Relaxed crystal structures

Ca3WInAs5 (P63mc), relaxed in r2SCAN:
{"group": "P6_3mc", "cell": {"a": 9.344, "c": 7.636}, "sites": [["Ca", "6c", 0.1413, 0.8587, 0], ["W", "2b", "1/3", "2/3", 0.2713], ["In", "2b", "1/3", "2/3", 0.6264], ["As", "2a", 0, 0, 0.2399], ["As", "2b", "1/3", "2/3", 0.9517], ["As", "6c", 0.1961, 0.8039, 0.3885]]}

Ca3WInAs5 (P1), relaxed in r2SCAN:
{"group": "P1", "cell": {"a": 11.297, "b": 7.843, "c": 6.619, "alpha": 105.17, "beta": 75.84, "gamma": 84.33}, "sites": [["W", "1a", 0.803, 0.049, 0.306], ["W", "1a", 0.2067, 0.4413, 0.0959], ["In", "1a", 0.196, 0.9474, 0.0193], ["In", "1a", 0.8186, 0.5574, 0.2014], ["As", "1a", 0.9685, -0.0724, 0.9735], ["As", "1a", 0.0409, 0.4162, 0.9303], ["As", "1a", 0.612, 0.1294, 0.2544], ["As", "1a", 0.4127, 0.8601, 0.7393], ["As", "1a", 0.3862, 0.4057, 0.8238], ["As", "1a", 0.6093, 0.5402, 0.1118], ["As", "1a", 0.8461, 0.325, 0.4875], ["As", "1a", 0.8038, 0.8549, 0.5418], ["As", "1a", 0.2143, 0.2472, 0.3277], ["As", "1a", 0.1882, 0.7408, 0.3229], ["Ca", "1a", 0.0218, 0.0843, 0.6031], ["Ca", "1a", -0.0005, 0.5953, 0.6077], ["Ca", "1a", 0.4252, 0.9041, 0.294], ["Ca", "1a", 0.395, 0.4901, 0.4228], ["Ca", "1a", 0.5851, 0.1439, 0.8188], ["Ca", "1a", 0.6239, 0.6073, 0.7009]]}

Ca3WInAs5 (P1), relaxed in r2SCAN:
{"group": "P1", "cell": {"a": 4.53, "b": 4.568, "c": 112.424, "alpha": 90, "beta": 91.93, "gamma": 120.25}, "sites": [["As", "1a", 0.05, 0.02, 0], ["As", "1a", 0.3758, 0.6828, 0.0015], ["As", "1a", 0.5884, 0.2891, 0.0164], ["W", "1a", -0.2496, -0.13, 0.0222], ["W", "1a", 0.119, 0.5543, 0.0313], ["W", "1a", 0.4492, 0.2194, 0.0386], ["W", "1a", -0.1995, -0.1049, 0.0464], ["W", "1a", 0.1344, 0.562, 0.0547], ["W", "1a", 0.4851, 0.2374, 0.0628], ["W", "1a", -0.1796, -0.095, 0.0699], ["W", "1a", 0.1843, 0.5869, 0.0794], ["As", "1a", 0.4001, 0.1947, 0.0852], ["As", "1a", -0.2356, -0.1234, 0.0931], ["As", "1a", -0.074, 0.4574, 0.103], ["Ca", "1a", -0.4065, -0.2091, 0.1188], ["As", "1a", 0.2771, 0.1327, 0.1324], ["Ca", "1a", -0.0417, 0.4733, 0.1441], ["As", "1a", 0.3019, 0.145, 0.1556], ["Ca", "1a", -0.3504, -0.1813, 0.1698], ["As", "1a", -0.0026, 0.4925, 0.1839], ["Ca", "1a", 0.3415, 0.1644, 0.1954], ["As", "1a", 0.023, 0.5052, 0.2069], ["Ca", "1a", -0.2931, -0.1528, 0.2211], ["As", "1a", 0.3908, 0.1891, 0.2353], ["Ca", "1a", 0.0723, 0.5299, 0.2468], ["As", "1a", 0.4164, 0.2018, 0.2582], ["Ca", "1a", -0.2359, -0.1245, 0.2724], ["As", "1a", 0.1118, 0.5492, 0.2866], ["Ca", "1a", 0.4558, 0.2212, 0.2981], ["As", "1a", 0.1374, 0.562, 0.3095], ["Ca", "1a", -0.1786, -0.0961, 0.3238], ["As", "1a", 0.5052, 0.2459, 0.3379], ["Ca", "1a", 0.1869, 0.5867, 0.3494], ["As", "1a", 0.5309, 0.2586, 0.3609], ["Ca", "1a", -0.1214, -0.0676, 0.3751], ["As", "1a", 0.2262, 0.6061, 0.3892], ["Ca", "1a", 0.5703, 0.278, 0.4007], ["As", "1a", 0.2519, 0.6189, 0.4122], ["Ca", "1a", -0.0642, -0.0392, 0.4264], ["As", "1a", 0.6198, 0.303, 0.4406], ["Ca", "1a", 0.3014, 0.6438, 0.4521], ["As", "1a", 0.6454, 0.316, 0.4635], ["Ca", "1a", -0.0066, -0.0106, 0.4776], ["As", "1a", 0.3376, 0.6567, 0.4937], ["As", "1a", 0.7052, 0.3955, 0.4972], ["Ca", "1a", 0.0502, 0.0635, 0.5135], ["As", "1a", 0.3983, -0.2631, 0.5275], ["Ca", "1a", 0.7427, 0.4093, 0.539], ["As", "1a", 0.4248, -0.2494, 0.5505], ["Ca", "1a", 0.1068, 0.0917, 0.5646], ["As", "1a", 0.7856, 0.4318, 0.5808], ["As", "1a", 0.5276, -0.195, 0.5842], ["Ca", "1a", 0.2064, 0.1446, 0.6005], ["As", "1a", -0.1116, 0.4856, 0.6146], ["Ca", "1a", 0.5706, -0.1733, 0.626], ["As", "1a", -0.085, 0.4985, 0.6376], ["Ca", "1a", 0.2628, 0.1727, 0.6516], ["As", "1a", 0.6079, -0.1486, 0.6679], ["As", "1a", -0.0255, 0.4744, 0.6712], ["Ca", "1a", 0.3182, 0.1528, 0.6872], ["As", "1a", -0.3338, -0.1731, 0.7013], ["Ca", "1a", 0.0102, 0.4986, 0.7127], ["As", "1a", -0.3082, -0.1605, 0.7243], ["Ca", "1a", 0.3747, 0.1809, 0.7381], ["As", "1a", 0.0585, 0.5229, 0.7542], ["In", "1a", -0.2639, -0.1383, 0.7633], ["As", "1a", -0.2362, -0.1243, 0.7867], ["In", "1a", 0.4402, 0.2141, 0.7935], ["As", "1a", 0.4682, 0.2282, 0.817], ["In", "1a", 0.1446, 0.5665, 0.8239], ["As", "1a", 0.1727, 0.5807, 0.8475], ["In", "1a", -0.1509, -0.0811, 0.8543], ["As", "1a", -0.1228, -0.0669, 0.878], ["In", "1a", 0.5536, 0.2714, 0.8848], ["As", "1a", 0.5816, 0.2856, 0.9084], ["In", "1a", 0.258, 0.6238, 0.9153], ["As", "1a", 0.2887, 0.6394, 0.9391], ["In", "1a", 0.6276, 0.3087, 0.9458], ["As", "1a", 0.6452, 0.3176, 0.9696], ["In", "1a", -0.0195, -0.0148, 0.9759]]}

Ca3WInAs5 (Cm), relaxed in r2SCAN:
{"group": "Cm", "cell": {"a": 7.816, "b": 4.503, "c": 113.502, "beta": 89.76}, "sites": [["Ca", "2a", 0, 0, 0], ["As", "2a", 0.3324, 0, 0.0142], ["Ca", "2a", 0.6661, 0, 0.0255], ["As", "2a", 0.3331, 0, 0.0371], ["Ca", "2a", -0.0009, 0, 0.051], ["As", "2a", 0.6652, 0, 0.0653], ["Ca", "2a", 0.3315, 0, 0.0766], ["As", "2a", 0.6638, 0, 0.088], ["Ca", "2a", -0.0039, 0, 0.1021], ["As", "2a", 0.3284, 0, 0.1163], ["Ca", "2a", 0.6609, 0, 0.1276], ["As", "2a", 0.327, 0, 0.139], ["Ca", "2a", -0.007, 0, 0.1531], ["As", "2a", 0.659, 0, 0.1672], ["Ca", "2a", 0.3251, 0, 0.1786], ["As", "2a", 0.6576, 0, 0.19], ["Ca", "2a", -0.0101, 0, 0.2041], ["As", "2a", 0.3222, 0, 0.2182], ["Ca", "2a", 0.6546, 0, 0.2296], ["As", "2a", 0.3208, 0, 0.241], ["Ca", "2a", -0.0133, 0, 0.2551], ["As", "2a", 0.6527, 0, 0.2692], ["Ca", "2a", 0.3189, 0, 0.2806], ["As", "2a", 0.6513, 0, 0.292], ["Ca", "2a", -0.0164, 0, 0.3061], ["As", "2a", 0.3158, 0, 0.3202], ["Ca", "2a", 0.6482, 0, 0.3317], ["As", "2a", 0.3143, 0, 0.343], ["Ca", "2a", -0.0194, 0, 0.357], ["As", "2a", 0.6501, 0, 0.3729], ["As", "2a", 0.278, 0, 0.3767], ["Ca", "2a", -0.0526, 0, 0.3927], ["As", "2a", 0.6137, 0, 0.4067], ["Ca", "2a", 0.2798, 0, 0.418], ["As", "2a", 0.6123, 0, 0.4294], ["Ca", "2a", -0.0558, 0, 0.4434], ["As", "2a", 0.2728, 0, 0.4594], ["As", "2a", 0.6444, 0, 0.4631], ["Ca", "2a", -0.027, 0, 0.4791], ["As", "2a", 0.3049, 0, 0.4931], ["Ca", "2a", 0.6374, 0, 0.5045], ["As", "2a", 0.3035, 0, 0.5159], ["Ca", "2a", -0.0304, 0, 0.5298], ["As", "2a", 0.6394, 0, 0.5458], ["As", "2a", 0.2657, 0, 0.5496], ["Ca", "2a", -0.0641, 0, 0.5652], ["As", "2a", 0.6018, 0, 0.5794], ["Ca", "2a", 0.2678, 0, 0.5906], ["As", "2a", 0.6004, 0, 0.6022], ["Ca", "2a", -0.0673, 0, 0.6159], ["As", "2a", 0.2651, 0, 0.632], ["In", "2a", 0.5978, 0, 0.641], ["As", "2a", 0.5962, 0, 0.6641], ["In", "2a", -0.0711, 0, 0.6711], ["As", "2a", -0.0727, 0, 0.6943], ["In", "2a", 0.26, 0, 0.7013], ["As", "2a", 0.2585, 0, 0.7246], ["In", "2a", 0.5912, 0, 0.7316], ["As", "2a", 0.5896, 0, 0.7549], ["In", "2a", -0.0777, 0, 0.7619], ["As", "2a", -0.0794, 0, 0.7852], ["In", "2a", 0.2533, 0, 0.7922], ["As", "2a", 0.2526, 0, 0.8157], ["In", "2a", -0.0811, 0, 0.8226], ["As", "2a", -0.0919, 0, 0.846], ["In", "2a", 0.5713, 0, 0.853], ["As", "2a", 0.6732, 0, 0.8757], ["As", "2a", 0.2302, 0, 0.8847], ["W", "2a", 0.516, 0, 0.8957], ["As", "2a", -0.156, 0, 0.9028], ["W", "2a", 0.1667, 0, 0.9075], ["W", "2a", 0.4919, 0, 0.9188], ["W", "2a", -0.1747, 0, 0.9259], ["W", "2a", 0.1567, 0, 0.9336], ["W", "2a", 0.4911, 0, 0.9415], ["W", "2a", -0.1705, 0, 0.9506], ["As", "2a", 0.1916, 0, 0.9568], ["W", "2a", 0.5224, 0, 0.9649], ["As", "2a", -0.1052, 0, 0.9728], ["As", "2a", 0.6579, 0, 0.9862]]}

Ca3WInAs5 (Pm), relaxed in r2SCAN:
{"group": "Pm", "cell": {"a": 7.938, "b": 4.516, "c": 42.487, "beta": 90.35}, "sites": [["W", "1a", 0.801, 0, 0], ["W", "1a", 0.0785, 0, 0.0358], ["W", "1a", 0.1079, 0, 0.9731], ["W", "1b", 0.2053, 0.5, 0.0071], ["W", "1b", 0.8816, 0.5, 0.0315], ["W", "1b", 0.9191, 0.5, 0.9689], ["As", "1a", 0.3845, 0, 0.0148], ["As", "1a", 0.7725, 0, 0.0634], ["As", "1a", 0.8218, 0, 0.9368], ["As", "1b", 0.6042, 0.5, -0.0021], ["As", "1b", 0.1562, 0.5, 0.0674], ["As", "1b", 0.2177, 0.5, 0.9445], ["As", "1a", 0.4573, 0, 0.0705], ["As", "1b", 0.6333, 0.5, 0.9414], ["Ca", "1a", 0.0924, 0, 0.113], ["Ca", "1b", 0.5943, 0.5, 0.1076], ["As", "1a", 0.7617, 0, 0.147], ["As", "1b", 0.2609, 0.5, 0.1481], ["Ca", "1a", 0.4321, 0, 0.1779], ["Ca", "1b", 0.9302, 0.5, 0.1786], ["As", "1a", 0.764, 0, 0.2085], ["As", "1b", 0.2656, 0.5, 0.209], ["Ca", "1a", 0.0991, 0, 0.246], ["Ca", "1b", 0.5977, 0.5, 0.246], ["As", "1a", 0.4321, 0, 0.2839], ["As", "1b", 0.9321, 0.5, 0.2838], ["Ca", "1a", 0.765, 0, 0.3138], ["Ca", "1b", 0.265, 0.5, 0.3139], ["As", "1a", 0.4341, 0, 0.3446], ["As", "1b", 0.9339, 0.5, 0.3445], ["Ca", "1a", 0.1029, 0, 0.3816], ["Ca", "1b", 0.6029, 0.5, 0.3816], ["As", "1a", 0.7716, 0, 0.4194], ["As", "1b", 0.2716, 0.5, 0.4194], ["Ca", "1a", 0.4406, 0, 0.4495], ["Ca", "1b", 0.9406, 0.5, 0.4495], ["As", "1a", 0.7737, 0, 0.4802], ["As", "1b", 0.2736, 0.5, 0.4802], ["Ca", "1a", 0.1073, 0, 0.5172], ["Ca", "1b", 0.6072, 0.5, 0.5172], ["As", "1a", 0.441, 0, 0.555], ["As", "1b", 0.941, 0.5, 0.555], ["Ca", "1a", 0.7739, 0, 0.5852], ["Ca", "1b", 0.2739, 0.5, 0.5852], ["As", "1a", 0.4429, 0, 0.6157], ["As", "1b", 0.9429, 0.5, 0.6157], ["Ca", "1a", 0.111, 0, 0.6524], ["Ca", "1b", 0.6113, 0.5, 0.6524], ["As", "1a", 0.7787, 0, 0.6944], ["As", "1b", 0.2775, 0.5, 0.6946], ["In", "1a", 0.4468, 0, 0.7178], ["In", "1b", 0.9454, 0.5, 0.7184], ["As", "1a", 0.45, 0, 0.7796], ["As", "1b", 0.9481, 0.5, 0.7804], ["In", "1a", 0.1203, 0, 0.7976], ["In", "1b", 0.6151, 0.5, 0.7984], ["As", "1a", 0.1244, 0, 0.8599], ["As", "1b", 0.613, 0.5, 0.8613], ["In", "1a", 0.794, 0, 0.8736], ["In", "1b", 0.2779, 0.5, 0.882]]}

Ca3WInAs5 (P63/m), relaxed in r2SCAN:
{"group": "P6_3/m", "cell": {"a": 20.313, "c": 4.282}, "sites": [["W", "6h", 0.0564, 0.9678, 0.25], ["As", "6h", 0.1161, 0.9393, 0.75], ["As", "6h", 0.248, 0.9125, 0.75], ["Ca", "6h", 0.2426, 0.0128, 0.25], ["As", "6h", 0.4293, 0.118, 0.25], ["In", "6h", 0.3966, 1.0269, 0.75], ["As", "6h", 0.3662, 0.8865, 0.75], ["As", "6h", 0.2949, 0.7121, 0.75], ["Ca", "6h", 0.2388, 0.8096, 0.25], ["Ca", "6h", 0.4196, 0.8186, 0.25]]}

CaAs (P63/mmc), no spin, relaxed in r2SCAN:
{"group": "P6_3/mmc", "cell": {"a": 4.602, "c": 11.459}, "sites": [["Ca", "2a", 0, 0, 0], ["Ca", "2c", "1/3", "2/3", 0.25], ["As", "4f", "1/3", "2/3", 0.6377]]}

CaW4As4 (Cmmm), no spin, relaxed in r2SCAN:
{"group": "Cmmm", "cell": {"a": 4.427, "b": 17.561, "c": 4.43}, "sites": [["Ca", "2a", 0, 0, 0], ["W", "4i", 0, 0.1986, 0], ["W", "4j", 0, 0.3015, 0.5], ["As", "4i", 0, 0.3785, 0], ["As", "4j", 0, 0.1212, 0.5]]}

Ca3WInAs5 (P63/m), relaxed in r2SCAN:
{"group": "P6_3/m", "cell": {"a": 20.404, "c": 4.227}, "sites": [["W", "6h", 0.0791, 0.9995, 0.25], ["As", "6h", 0.1625, 1.008, 0.75], ["As", "6h", 0.3177, 0.0473, 0.75], ["Ca", "6h", 0.2774, 0.1241, 0.25], ["As", "6h", 0.4332, 0.2627, 0.25], ["In", "6h", 0.5314, 0.2914, 0.75], ["As", "6h", 0.5627, 0.1808, 0.75], ["Ca", "6h", 0.345, 0.9441, 0.25], ["Ca", "6h", 0.4517, 0.1347, 0.25], ["As", "6h", 0.4733, 0.9577, 0.75]]}

Ca3WInAs5 (P-1), relaxed in r2SCAN:
{"group": "P-1", "cell": {"a": 6.765, "b": 6.233, "c": 13.85, "alpha": 96.84, "beta": 77.38, "gamma": 111.25}, "sites": [["As", "2i", 0.2821, 0.1864, 0.0611], ["In", "2i", 0.8688, -0.054, 0.1079], ["As", "2i", -0.1504, 0.5961, 0.2115], ["As", "2i", 0.5875, 0.0801, 0.241], ["W", "2i", 0.5952, -0.2476, 0.315], ["As", "2i", 0.2278, 0.5002, 0.3471], ["As", "2i", 0.7167, 0.8675, 0.4679], ["Ca", "2i", 0.1441, 0.9793, 0.3424], ["Ca", "2i", 0.7368, 0.3549, 0.4291], ["Ca", "2i", 0.3231, 0.6966, 0.0987]]}

Ca3WInAs5 (Cm), no spin, relaxed in r2SCAN:
{"group": "Cm", "cell": {"a": 7.776, "b": 4.468, "c": 57.772, "beta": 91.59}, "sites": [["Ca", "2a", 0, 0, 0], ["As", "2a", 0.3404, 0, 0.0282], ["Ca", "2a", 0.678, 0, 0.0503], ["As", "2a", 0.35, 0, 0.0731], ["Ca", "2a", 0.0228, 0, 0.1007], ["As", "2a", 0.6958, 0, 0.1288], ["Ca", "2a", 0.3676, 0, 0.151], ["As", "2a", 0.705, 0, 0.1736], ["Ca", "2a", 0.0437, 0, 0.2013], ["As", "2a", 0.3825, 0, 0.2293], ["Ca", "2a", 0.7199, 0, 0.2517], ["As", "2a", 0.3918, 0, 0.2742], ["Ca", "2a", 0.0645, 0, 0.302], ["As", "2a", 0.7374, 0, 0.3299], ["Ca", "2a", 0.4091, 0, 0.3523], ["As", "2a", 0.7467, 0, 0.3748], ["Ca", "2a", 0.0855, 0, 0.4023], ["As", "2a", 0.4209, 0, 0.4338], ["As", "2a", 0.7938, 0, 0.4413], ["Ca", "2a", 0.1289, 0, 0.4721], ["As", "2a", 0.4679, 0, 0.4999], ["Ca", "2a", 0.8054, 0, 0.522], ["As", "2a", 0.4772, 0, 0.5448], ["Ca", "2a", 0.1497, 0, 0.572], ["As", "2a", 0.8228, 0, 0.6036], ["In", "2a", 0.4933, 0, 0.6218], ["As", "2a", 0.5031, 0, 0.6671], ["In", "2a", 0.1731, 0, 0.6811], ["As", "2a", 0.184, 0, 0.7267], ["In", "2a", 0.8541, 0, 0.741], ["As", "2a", 0.8481, 0, 0.7866], ["In", "2a", 0.5129, 0, 0.8018], ["As", "2a", 0.6857, 0, 0.8434], ["As", "2a", 0.2364, 0, 0.8677], ["W", "2a", 0.5565, 0, 0.8841], ["W", "2a", 0.8998, 0, 0.8976], ["W", "2a", 0.2329, 0, 0.9146], ["W", "2a", 0.5624, 0, 0.9303], ["As", "2a", 0.8938, 0, 0.9434], ["As", "2a", 0.6581, 0, 0.9733]]}

Ca3WInAs5 (P-1), relaxed in r2SCAN:
{"group": "P-1", "cell": {"a": 7.878, "b": 8.292, "c": 15.697, "alpha": 102.49, "beta": 94.93, "gamma": 97.79}, "sites": [["Ca", "2i", 0.0471, 0.0613, 0.158], ["Ca", "2i", 0.0947, 0.6103, 0.4043], ["Ca", "2i", 0.1205, 0.5497, 0.149], ["Ca", "2i", 0.3213, 0.9898, 0.3804], ["Ca", "2i", 0.3692, 0.3591, 0.8323], ["Ca", "2i", 0.4371, 0.612, 0.6354], ["W", "2i", 0.3284, 0.7836, 0.876], ["W", "2i", 0.3892, 0.9668, 0.0512], ["In", "2i", 0.0567, 0.8308, 0.63], ["In", "2i", 0.2972, 0.1826, 0.6072], ["As", "2i", 0.0379, 0.1559, 0.7119], ["As", "2i", 0.0754, 0.7645, 0.9986], ["As", "2i", 0.1133, 0.6313, 0.7452], ["As", "2i", 0.2294, 0.336, 0.4759], ["As", "2i", 0.303, 0.0832, 0.9218], ["As", "2i", 0.3194, 0.8635, 0.5411], ["As", "2i", 0.333, 0.6334, 0.0009], ["As", "2i", 0.3686, 0.2791, 0.132], ["As", "2i", 0.4072, 0.6533, 0.3022], ["As", "2i", 0.4394, 0.0864, 0.2213]]}
